Relaxed surfaces of LiYF4 (I41/a)

Miller indices refer to the conventional cell with roughly a = 5.2 Å, c = 10.7 Å. A slab's termination, or an adsorbate's site, needn't be the most stable one. Unless it was free, the lattice is the bulk crystal's, which may come from another functional.

A (112) slab with F4Li2 beyond the crystal's formula (F68Li18Y16), relaxed in r2SCAN:
102
Lattice="9.7618 0 0 1.141 9.6949 0 0 0 30.381" pbc="T T F"
Li 4.892 8.467 8.373
F 3.984 6.94 8.475
F 3.027 0.367 8.579
F 0.253 0.823 9.441
F 5.624 5.205 9.551
F 6.776 0.426 9.767
F 7.63 7.083 9.793
F 2.487 2.705 10.095
F 1.981 5.716 10.239
F 9.132 3.635 10.276
F 5.113 8.436 10.33
Y 2.199 0.552 10.566
Li 4.707 2.851 10.569
Li 1.302 4.043 10.644
Y 4.019 6.418 10.61
Li 7.027 8.704 10.585
Y 8.384 1.496 10.688
F 6.653 3.032 10.665
F 2.519 8.173 10.689
Y 7.492 5.155 10.756
Li 10.608 7.352 10.873
F 4.165 1.305 11.448
F 4.128 4.308 11.548
F 9.707 9.048 11.522
F 9.366 6.099 11.573
F 0.596 1.546 11.866
F 5.992 6.306 11.908
F 7.076 9.175 12.453
F 1.488 4.323 12.552
F 3.69 9.404 12.736
F 7.793 1.531 12.825
F 3.414 6.445 12.816
F 7.878 4.424 12.854
F 0.896 7.487 13.495
Y 4.371 0.656 13.609
F 5.198 2.745 13.582
Li 2.743 7.998 13.622
Li 0.811 1.87 13.693
Y 3.495 4.308 13.69
Y 9.733 5.437 13.735
Li 6.23 6.718 13.708
Y 9.01 9.074 13.658
F 2.674 2.217 13.786
Li 7.043 2.996 13.757
F 8.088 7.022 13.856
F 9.7 0.377 14.492
F 5.496 8.236 14.489
F 9.726 3.313 14.587
F 5.299 5.319 14.557
F 6.321 0.526 14.825
F 1.928 5.35 14.915
F 2.953 8.373 15.466
F 7.181 3.502 15.556
F 3.776 0.714 15.794
F 9.344 8.403 15.824
F 3.802 3.651 15.89
F 9.147 5.486 15.892
F 6.555 6.701 16.525
Li 6.458 1.032 16.624
F 1.066 1.811 16.595
Y 4.91 8.286 16.646
Li 2.929 2.158 16.688
Y 5.633 4.649 16.723
Li 8.413 7.005 16.673
Y 1.386 9.415 16.691
F 8.304 1.282 16.799
Y 9.131 3.371 16.772
Li 2.138 5.725 16.759
F 3.985 6.236 16.886
F 6.765 9.299 17.527
F 5.709 2.497 17.556
F 1.191 4.319 17.645
F 1.466 7.278 17.565
F 3.393 9.4 17.829
F 7.566 4.548 17.928
F 3.144 2.482 18.515
F 8.651 7.416 18.473
F 5.277 7.624 18.808
F 10.514 9.415 18.833
F 9.337 2.723 18.933
F 4.936 4.674 18.859
Li 4.035 6.37 19.508
Y 7.151 8.568 19.625
F 6.849 0.996 19.716
Y 5.117 2.532 19.693
F 2.362 5.55 19.692
Li 3.579 9.68 19.737
Li 8.795 1.177 19.812
Y 1.541 3.476 19.815
Li 7.616 5.018 19.796
Y 0.862 7.304 19.771
F 4.37 0.393 20.105
F 9.53 5.286 20.051
F 2.9 8.007 20.142
F 1.253 1.322 20.286
F 6.726 3.601 20.614
F 7.013 6.64 20.588
F 9.019 8.518 20.83
F 3.487 3.205 20.94
F 0.713 3.66 21.802
F 0.897 6.783 21.906
Li 9.751 5.256 22.008

A (112) slab with F4Li2 beyond the crystal's formula (F68Li18Y16, net moment 2 μB), relaxed in r2SCAN:
102
Lattice="9.7618 0 0 1.141 9.6949 0 0 0 30.381" pbc="T T F"
F 4.532 6.717 8.479
F 3.038 0.142 8.586
Li 5.322 8.5 8.62
F 0.214 0.812 9.418
F 5.466 5.239 9.416
F 7.553 7.072 9.746
F 6.725 0.439 9.781
F 2.555 2.695 10.056
F 9.136 3.649 10.236
F 2.049 5.72 10.192
Y 2.195 0.582 10.502
Li 4.522 2.855 10.544
F 6.608 3.153 10.534
F 5.149 8.379 10.479
Y 8.346 1.506 10.641
Li 1.383 4.029 10.607
Y 7.546 5.184 10.73
F 2.516 8.173 10.663
Li 7.11 8.688 10.658
Y 3.984 6.468 10.768
Li 10.582 7.404 10.856
F 4.165 1.284 11.461
F 9.383 6.114 11.55
F 9.675 9.047 11.509
F 4.14 4.346 11.586
F 0.567 1.567 11.823
F 6.005 6.226 11.907
F 1.513 4.344 12.541
F 7.068 9.136 12.487
F 3.652 9.412 12.723
F 7.748 1.536 12.782
F 7.914 4.409 12.815
F 3.422 6.473 12.901
F 0.892 7.492 13.488
Y 4.348 0.64 13.6
Li 0.8 1.879 13.644
F 5.188 2.729 13.603
Li 2.709 8.052 13.644
Li 7.039 3.004 13.749
Y 3.495 4.279 13.72
Y 9.744 5.433 13.727
Li 6.234 6.706 13.715
Y 9.001 9.083 13.65
F 2.66 2.211 13.79
F 8.093 7.01 13.847
F 9.699 0.388 14.462
F 5.476 8.223 14.492
F 9.734 3.318 14.583
F 5.306 5.301 14.565
F 6.309 0.517 14.829
F 1.929 5.332 14.918
F 2.952 8.391 15.463
F 7.192 3.511 15.552
F 3.767 0.709 15.798
F 9.336 8.421 15.816
F 3.802 3.639 15.919
F 9.167 5.5 15.889
F 6.55 6.713 16.534
Li 6.463 1.024 16.632
F 1.079 1.816 16.591
Li 2.939 2.148 16.737
Y 5.641 4.64 16.731
Li 2.172 5.671 16.737
Li 8.409 7.017 16.666
Y 4.899 8.289 16.654
Y 1.386 9.444 16.661
F 8.314 1.299 16.778
Y 9.153 3.388 16.782
F 3.989 6.231 16.893
F 1.459 7.25 17.48
F 5.753 2.492 17.599
F 6.728 9.313 17.566
F 1.229 4.31 17.658
F 3.368 9.379 17.84
F 7.575 4.586 17.894
F 8.637 7.497 18.474
F 3.173 2.461 18.558
F 5.26 7.608 18.831
F 10.502 9.376 18.795
F 9.337 2.743 18.92
F 4.968 4.676 18.872
Li 4.061 6.319 19.525
Y 0.897 7.255 19.613
Y 5.156 2.521 19.74
Li 7.533 5.034 19.723
F 2.365 5.549 19.718
Y 7.097 8.539 19.651
Li 2.357 -0.001 19.774
F 6.893 0.875 19.847
Li 8.98 1.172 19.837
Y 1.545 3.446 19.879
F 9.494 5.343 19.902
F 4.365 0.379 20.145
F 2.832 8.003 20.189
F 1.185 1.332 20.325
F 6.777 3.589 20.6
F 7.09 6.65 20.635
F 3.526 3.216 20.963
F 9.177 8.484 20.965
F 0.702 3.886 21.795
Li 9.32 5.223 21.761
F 10.11 7.005 21.903

A (112) slab with F2LiY beyond the crystal's formula (F62Li16Y16, net moment 2 μB), relaxed in r2SCAN:
94
Lattice="7.2949 0 0 0 12.9734 0 0 0 26.7248" pbc="T T F"
F 0.596 0.394 7.663
F 0.635 6.853 7.666
F 5.384 2.521 8.041
F 5.378 8.891 7.994
F 3.484 6.6 8.182
F 1.96 3.192 8.35
F 1.975 9.567 8.484
Li 3.71 8.453 8.621
F 7.054 10.869 8.724
Li 3.759 2.572 8.831
F 7.068 4.442 8.842
Li 5.342 5.42 8.809
Li 5.405 11.825 8.777
Y 1.787 11.866 8.81
Y 7.289 2.115 8.858
Y 1.821 5.432 8.888
Y 7.266 8.586 8.858
F 3.86 4.538 9.628
F 6.041 0.38 9.733
F 3.831 11.385 9.714
F 5.999 6.875 9.751
F 1.568 0.787 9.997
F 1.429 7.238 10.094
F 4.072 8.722 10.626
F 4.061 2.188 10.68
F 6.863 2.496 11
F 1.617 4.564 10.964
F 6.84 9.004 11.002
F 1.593 11.047 10.973
F 5.665 5.046 11.739
F 5.66 11.522 11.741
Y 5.464 0.823 11.846
Y 3.629 10.573 11.819
Li 1.848 0.868 11.864
Li 0 4.108 11.874
Y 3.658 4.061 11.863
F 3.441 6.352 11.932
Y 5.465 7.349 11.85
Li 1.833 7.353 11.889
Li 7.291 10.61 11.871
F 3.438 12.854 12.045
F 0.2 0.375 12.674
F 2.239 2.507 12.714
F 0.205 6.87 12.699
F 2.238 8.972 12.709
F 5.046 2.694 13.04
F 5.013 9.183 13.04
F 0.458 4.315 13.684
F 0.425 10.804 13.685
F 3.233 4.526 14.016
F 5.266 6.628 14.026
F 3.232 10.991 14.011
F 5.271 0.15 14.051
F 2.033 0.645 14.68
Li 3.638 6.145 14.836
F 2.03 7.146 14.792
Y 1.842 2.926 14.906
Li 5.475 2.888 14.853
Y 0.006 6.149 14.875
Y 1.814 9.437 14.861
Li 5.471 9.39 14.851
Li 3.623 12.63 14.861
Y 0.007 12.675 14.878
F 7.106 1.976 14.983
F 7.102 8.452 14.986
F 5.926 4.494 15.723
F 5.903 11.002 15.725
F 3.878 2.451 15.751
F 3.854 8.934 15.76
F 1.41 11.31 16.045
F 1.399 4.776 16.099
F 4.042 6.26 16.631
F 3.904 12.711 16.727
F 6.725 0.145 16.992
F 1.64 2.113 17.011
F 6.767 6.624 16.974
F 1.611 8.96 17.097
Y 3.65 8.066 17.836
Y 3.684 1.632 17.915
Li 0.066 1.673 17.948
Y 5.5 4.912 17.866
Li 0.13 8.078 17.915
F 5.698 9.056 17.883
Li 1.712 10.926 17.894
Y 5.478 11.383 17.867
F 5.712 2.629 18.001
Li 1.761 5.045 18.103
F 3.496 3.931 18.241
F 3.511 10.306 18.375
F 1.987 6.899 18.543
F 0.093 4.607 18.731
F 0.087 10.977 18.684
F 4.875 0.131 19.062
F 4.836 6.645 19.059

A (112) slab with Li2 beyond the crystal's formula (F64Li18Y16), relaxed in r2SCAN:
98
Lattice="6.4867 0 0 0 14.5898 0 0 0 30.381" pbc="T T F"
Li 5.605 11.787 8.652
F 6.215 0.681 9.487
F 6.055 7.829 9.509
F 4.336 12.703 9.678
F 6.423 3.521 9.926
F 3.997 5.355 9.851
F 5.969 10.596 9.952
F 3.431 2.028 10.209
F 3.314 9.248 10.342
Li 4.593 3.747 10.49
Li 1.021 5.34 10.589
F 2.007 7.065 10.627
Y 1.005 9.115 10.626
Li 4.244 10.905 10.645
Y 4.475 0.052 10.668
Y 1.158 1.909 10.678
Y 4.321 7.247 10.716
F 2.201 14.413 10.651
Li 1.258 12.812 10.784
F 1.825 3.9 11.537
F 1.707 11.147 11.484
F 6.061 5.966 11.586
F 6.152 13.36 11.575
F 5.776 1.516 11.865
F 5.695 8.712 11.914
F 4.325 4.028 12.498
F 4.231 11.404 12.459
F 1.944 1.618 12.767
F 1.879 8.9 12.776
F 4.011 14.17 12.794
F 3.946 6.809 12.862
F 1.457 12.953 13.529
F 1.438 5.671 13.627
Li 2.388 0.006 13.677
Li 5.621 1.857 13.702
Y 2.44 3.663 13.674
Y 5.648 5.452 13.695
Li 2.342 7.309 13.7
Li 5.625 9.113 13.715
Y 2.389 10.917 13.663
Y 5.638 12.772 13.673
F 0.153 3.433 13.827
F 0.103 10.739 13.815
F 6.119 0.21 14.484
F 3.985 2.223 14.534
F 6.095 7.489 14.544
F 3.987 9.534 14.53
F 3.807 5.014 14.898
F 3.786 12.316 14.854
F 2.155 0.457 15.483
F 2.176 7.745 15.527
F 1.976 3.248 15.847
F 6.354 12.572 15.837
F 6.33 5.261 15.897
F 1.975 10.527 15.851
F 5.809 2.038 16.554
F 5.859 9.322 16.566
Y 0.314 0.02 16.686
Y 3.522 1.809 16.707
Li 0.341 3.614 16.679
Li 3.574 5.465 16.704
Y 0.324 7.289 16.708
Y 3.573 9.144 16.718
Li 0.337 10.948 16.666
Li 3.62 12.752 16.681
F 4.524 14.39 16.754
F 4.505 7.108 16.852
F 2.016 13.252 17.519
F 4.018 3.853 17.614
F 1.951 5.891 17.587
F 4.083 11.161 17.605
F 1.637 1.444 17.883
F 1.731 8.657 17.922
F 0.186 3.956 18.516
F 0.267 11.349 18.467
F 4.137 1.571 18.844
F 6.297 6.701 18.806
F 6.388 14.095 18.795
F 4.255 8.914 18.897
Li 4.704 7.249 19.597
Y 4.804 3.562 19.703
Y 1.487 5.419 19.713
F 3.761 5.648 19.73
Li 1.718 9.156 19.736
Y 1.641 12.814 19.665
Li 4.941 0.132 19.792
Y 4.957 10.946 19.755
F 3.955 12.996 19.754
Li 1.369 1.724 19.892
F 2.648 10.813 20.039
F 2.531 3.444 20.172
F 6.48 9.465 20.429
F 1.965 0.116 20.53
F 6.025 1.95 20.455
F 1.626 7.358 20.703
F 6.234 4.79 20.894
F 6.393 12.232 20.872
Li 0.357 8.274 21.729

A (112) slab with Li2 beyond the crystal's formula (F64Li18Y16, net moment 2 μB), relaxed in r2SCAN:
98
Lattice="6.4867 0 0 0 14.5898 0 0 0 30.381" pbc="T T F"
Li 5.767 11.797 8.79
F 6.223 0.682 9.479
F 6.041 7.845 9.501
F 4.369 12.743 9.635
F 3.979 5.372 9.847
F 6.417 3.506 9.914
F 5.863 10.57 10.079
F 3.434 2.035 10.197
F 3.295 9.246 10.322
Li 4.598 3.771 10.487
Li 1.045 5.37 10.611
F 1.994 7.078 10.638
Y 0.989 9.143 10.62
Li 4.137 10.945 10.629
F 2.213 14.419 10.637
Y 4.482 0.065 10.669
Y 1.161 1.913 10.677
Y 4.315 7.261 10.722
Li 1.271 12.819 10.779
F 1.823 3.901 11.532
F 1.73 11.164 11.49
F 6.045 5.944 11.574
F 6.158 13.367 11.569
F 5.783 1.517 11.866
F 5.711 8.659 11.942
F 4.322 4.022 12.498
F 4.22 11.423 12.458
F 1.949 1.618 12.762
F 1.889 8.915 12.774
F 4.012 14.179 12.79
F 3.936 6.8 12.864
F 1.457 12.964 13.53
F 1.434 5.672 13.613
Li 2.393 0.011 13.68
Li 5.622 1.859 13.705
Y 2.439 3.664 13.674
Y 5.645 5.454 13.691
Li 2.331 7.315 13.691
Li 5.631 9.112 13.721
Y 2.39 10.925 13.668
Y 5.639 12.776 13.667
F 0.153 3.433 13.826
F 0.103 10.744 13.809
F 6.114 0.213 14.487
F 3.983 2.221 14.534
F 3.99 9.539 14.531
F 6.092 7.486 14.552
F 3.808 5.009 14.898
F 3.79 12.323 14.858
F 2.154 0.462 15.483
F 2.172 7.738 15.523
F 1.979 3.25 15.847
F 6.357 12.575 15.829
F 6.335 5.258 15.894
F 1.972 10.522 15.85
F 5.809 2.038 16.555
F 5.859 9.317 16.572
Y 0.317 0.018 16.69
Y 3.523 1.808 16.707
Li 0.34 3.612 16.676
Li 3.569 5.461 16.701
Y 0.323 7.285 16.714
Y 3.572 9.136 16.713
Li 0.331 10.949 16.66
Li 3.631 12.746 16.69
F 4.528 14.389 16.768
F 4.505 7.097 16.851
F 2.026 13.261 17.517
F 4.013 3.853 17.619
F 1.95 5.882 17.591
F 4.073 11.146 17.607
F 1.64 1.449 17.883
F 1.742 8.638 17.924
F 0.251 11.402 18.439
F 0.179 3.954 18.515
F 4.139 1.57 18.849
F 6.291 6.694 18.812
F 6.404 14.117 18.807
F 4.232 8.897 18.891
Li 4.691 7.242 19.602
Y 4.8 3.558 19.704
Y 1.48 5.406 19.712
F 3.749 5.642 19.744
Y 1.647 12.8 19.659
F 3.968 12.983 19.743
Li 4.917 0.101 19.77
Li 1.824 9.116 19.752
Y 4.973 10.918 19.761
Li 1.364 1.7 19.894
F 2.667 10.815 20.059
F 2.528 3.437 20.184
F 0.099 9.491 20.302
F 1.983 0.099 20.534
F 6.032 1.965 20.467
F 1.593 7.318 20.746
F 6.226 4.789 20.902
F 6.408 12.216 20.88
Li 0.195 8.264 21.591

A (112) slab with F8 beyond the crystal's formula (F72Li16Y16), relaxed in r2SCAN:
104
Lattice="9.7618 0 0 1.141 9.6949 0 0 0 28.699" pbc="T T F"
F 8.139 3.266 6.775
F 7.232 4.251 7.209
F 8.223 6.638 8.085
F 3.827 1.063 8.289
F 8.166 8.12 8.432
F 0.319 0.795 8.571
F 5.662 5.545 8.646
F 6.897 0.371 8.761
Li 5.123 0.074 9.184
F 2.276 5.647 9.155
F 2.316 2.736 9.492
Li 4.181 2.781 9.499
F 9.181 3.64 9.477
F 4.944 8.461 9.461
Y 2.235 0.556 9.718
F 6.722 2.983 9.735
Li 1.313 4.188 9.75
Y 8.463 1.488 9.849
Y 7.442 5.046 9.876
Y 4.073 6.496 9.906
F 2.465 8.148 9.871
Li 10.543 7.503 10.253
F 9.273 6.123 10.613
F 4.208 1.309 10.715
F 4.275 4.346 10.717
F 9.675 9.093 10.697
F 6.12 6.362 11.039
F 0.58 1.444 11.062
F 1.539 4.475 11.641
F 7.047 9.229 11.691
F 3.69 9.405 11.909
F 7.795 1.549 11.976
F 7.87 4.401 11.963
F 3.495 6.491 12.028
F 0.885 7.476 12.508
Y 4.362 0.659 12.83
F 5.186 2.748 12.825
Y 3.512 4.304 12.834
Y 9.72 5.44 12.843
Li 2.716 8.041 12.816
Y 8.963 9.095 12.822
Li 0.818 1.816 12.863
Li 7.024 2.984 12.888
Li 6.24 6.752 12.865
F 2.653 2.243 12.969
F 8.098 7.018 13.008
F 9.713 0.323 13.644
F 9.758 3.319 13.673
F 5.303 5.341 13.721
F 5.489 8.238 13.705
F 6.314 0.537 14.039
F 1.928 5.376 14.038
F 7.188 3.49 14.66
F 2.953 8.347 14.661
F 3.743 0.709 15.026
F 9.153 5.484 14.994
F 9.34 8.381 14.978
F 3.789 3.705 15.055
F 1.087 1.785 15.73
F 6.545 6.704 15.691
Li 6.478 1.044 15.811
Li 2.922 2.212 15.836
Li 8.403 6.97 15.834
F 8.316 1.279 15.874
Y 9.14 3.369 15.869
Y 5.68 4.628 15.877
Li 2.165 5.682 15.883
Y 4.923 8.283 15.856
Y 1.368 9.419 15.865
F 3.996 6.246 16.191
F 5.707 2.479 16.723
F 1.386 7.232 16.671
F 6.773 9.322 16.736
F 1.191 4.317 16.79
F 7.596 4.493 17.008
F 3.341 9.247 17.058
F 3.16 2.583 17.637
F 8.523 7.361 17.66
F 9.294 2.719 17.984
F 4.968 4.63 18.002
F 10.368 9.377 17.982
F 5.369 7.6 18.086
Li 4.1 6.22 18.446
F 2.416 5.575 18.828
Y 10.57 7.227 18.793
Y 7.201 8.676 18.823
Y 5.038 2.54 18.85
Li 3.568 9.535 18.949
F 6.78 1.045 18.964
Y 1.505 3.471 18.981
F 4.321 0.388 19.222
Li 9.321 1.246 19.2
F 1.423 1.292 19.207
F 9.698 5.262 19.238
Li 8.379 3.953 19.515
F 2.605 8.076 19.544
F 6.604 3.656 19.938
F 3.421 3.233 20.128
F 8.98 8.178 20.053
F 6.477 5.603 20.267
F 9.675 2.965 20.41
F 6.42 7.084 20.614
F 7.411 9.472 21.49
F 5.363 0.762 21.924

A (112) slab with F12Y2 beyond the crystal's formula (F68Li14Y16), relaxed in r2SCAN:
98
Lattice="7.2949 0 0 0 12.9734 0 0 0 28.678" pbc="T T F"
F 6.795 3.056 8.02
F 7.037 10.29 8.055
F 0.523 11.437 8.466
F 4.291 4.783 8.613
F 4.432 11.325 8.634
F 1.746 6.696 8.916
F 1.694 0.256 8.991
F 7.287 4.685 9.188
F 5.619 1.033 9.442
F 5.65 7.534 9.388
F 3.406 2.323 9.7
Li 1.694 3.402 9.699
Li 0.082 6.708 9.665
Li 0.135 0.649 9.847
Y 5.468 3.313 9.769
Y 3.649 6.481 9.85
F 3.439 8.678 9.794
Y 3.651 0.011 9.874
Y 5.264 9.774 9.95
F 0.248 2.525 10.605
F 2.401 4.772 10.742
F 7.261 9.317 10.674
F 2.608 11.284 10.809
F 5.164 5.17 11
F 5.247 11.706 11.033
F 0.441 0.153 11.636
F 0.449 6.693 11.573
F 5.272 2.51 11.898
F 3.225 0.499 11.984
F 3.231 6.885 12.002
F 5.122 9.011 12.033
Y 0.007 2.017 12.843
F 2.014 2.998 12.757
Y 1.813 5.285 12.832
Li 5.474 5.29 12.831
Y 7.253 8.539 12.78
F 1.971 9.456 12.752
Y 1.83 11.735 12.804
Li 3.668 2.083 12.863
F 7.086 4.305 12.915
Li 3.551 8.508 12.907
Li 5.491 11.796 12.899
F 7.076 10.809 13.026
F 5.897 0.467 13.699
F 3.856 4.786 13.661
F 5.884 6.912 13.669
F 3.845 11.301 13.663
F 1.402 0.645 13.997
F 1.352 7.132 13.997
F 4.119 2.264 14.681
F 4.069 8.751 14.681
F 6.882 2.484 15.009
F 1.615 4.61 15.017
F 6.869 8.929 14.979
F 1.626 11.068 15.015
F 5.69 11.561 15.652
Li 1.92 0.888 15.771
Y 3.658 4.111 15.846
Li 7.292 4.106 15.847
F 5.68 5.091 15.763
Li 1.803 7.314 15.815
Y 5.464 7.379 15.835
Li 7.275 10.574 15.779
Y 5.513 0.858 15.898
F 3.457 6.398 15.921
Y 3.641 10.634 15.873
F 3.5 12.914 15.926
F 0.349 0.385 16.645
F 2.24 2.511 16.676
F 2.247 8.897 16.694
F 0.199 6.886 16.78
F 5.03 9.243 17.042
F 5.022 2.703 17.104
F 0.224 10.664 17.645
F 0.307 4.226 17.678
F 3.071 4.625 17.936
F 2.864 11.085 17.869
F 5.505 0.079 18.004
F 5.223 6.871 18.073
Y 0.207 12.595 18.728
Y 1.822 2.915 18.828
Li 5.336 8.747 18.831
Y 1.82 9.385 18.804
F 2.032 0.718 18.884
Y 0.003 6.083 18.909
Li 5.39 2.689 19.012
Li 3.777 5.994 18.979
F 2.065 7.073 18.978
F 7.147 8.364 19.236
F 7.116 1.862 19.29
F 5.479 4.712 19.49
F 3.778 9.14 19.687
F 3.725 2.7 19.762
F 1.04 11.044 20.044
F 1.18 4.613 20.065
F 4.948 10.933 20.212
F 5.729 12.079 20.623
F 5.971 6.341 20.658

A (112) slab with F12Y2 beyond the crystal's formula (F68Li14Y16, net moment 2 μB), relaxed in r2SCAN:
98
Lattice="7.2949 0 0 0 12.9734 0 0 0 28.678" pbc="T T F"
F 6.849 3.22 8.012
F 7.051 10.3 8.05
F 0.531 11.452 8.468
F 4.286 4.765 8.615
F 4.438 11.324 8.632
F 1.791 6.721 8.877
F 1.683 0.263 8.998
F 7.212 4.691 9.251
F 5.607 1.05 9.408
F 5.663 7.539 9.372
Li 0.139 6.746 9.628
F 3.387 2.314 9.724
Li 1.713 3.368 9.748
Y 5.44 3.312 9.796
Y 3.64 6.493 9.831
F 3.462 8.698 9.826
Y 3.648 0.001 9.874
Li 0.115 0.626 9.861
Y 5.288 9.773 9.947
F 0.23 2.506 10.596
F 2.385 4.776 10.734
F 7.283 9.315 10.672
F 2.595 11.289 10.809
F 5.125 5.152 11.018
F 5.254 11.715 11.027
F 0.436 0.15 11.645
F 0.452 6.695 11.564
F 5.263 2.499 11.907
F 3.225 0.495 11.985
F 3.228 6.889 11.995
F 5.141 9.019 12.035
F 2.014 2.995 12.737
Y 0.006 2.017 12.849
Y 1.816 5.287 12.824
Li 5.47 5.292 12.832
Y 7.263 8.536 12.777
F 1.978 9.458 12.758
Y 1.831 11.735 12.809
Li 3.66 2.072 12.873
F 7.085 4.303 12.904
Li 3.561 8.511 12.891
Li 5.495 11.794 12.897
F 7.08 10.808 13.025
F 5.894 0.468 13.701
F 3.855 4.792 13.668
F 5.889 6.91 13.668
F 3.847 11.301 13.661
F 1.405 0.65 14
F 1.356 7.129 13.994
F 4.115 2.267 14.684
F 4.067 8.746 14.678
F 6.877 2.486 15.01
F 1.616 4.604 15.01
F 6.872 8.929 14.977
F 1.624 11.069 15.017
F 5.686 11.562 15.653
Li 1.91 0.886 15.787
Li 0.001 4.105 15.846
F 5.681 5.093 15.774
Li 1.811 7.324 15.805
Y 5.465 7.38 15.829
Li 7.271 10.575 15.781
Y 5.503 0.861 15.901
Y 3.655 4.109 15.854
F 3.457 6.401 15.941
Y 3.641 10.634 15.869
F 3.493 12.911 15.92
F 0.33 0.377 16.642
F 2.243 2.507 16.683
F 2.246 8.902 16.693
F 0.208 6.898 16.771
F 5.035 9.247 17.033
F 5.02 2.702 17.114
F 0.346 4.244 17.66
F 0.217 10.655 17.651
F 3.086 4.62 17.944
F 2.876 11.08 17.869
F 5.483 0.081 18.006
F 5.242 6.89 18.082
Y 0.183 12.596 18.731
Y 1.832 2.903 18.847
Li 5.356 8.77 18.817
Y 1.823 9.395 18.804
F 2.009 0.698 18.852
Li 3.759 6.028 18.93
Y 0.031 6.084 18.882
F 2.084 7.083 18.954
Li 5.333 2.65 19.05
F 7.103 1.857 19.306
F 7.159 8.346 19.27
F 5.555 4.705 19.427
F 3.788 9.133 19.68
F 3.68 2.675 19.801
F 1.033 11.045 20.046
F 1.185 4.632 20.063
F 4.94 10.917 20.21
F 5.715 12.07 20.628
F 5.917 6.176 20.666
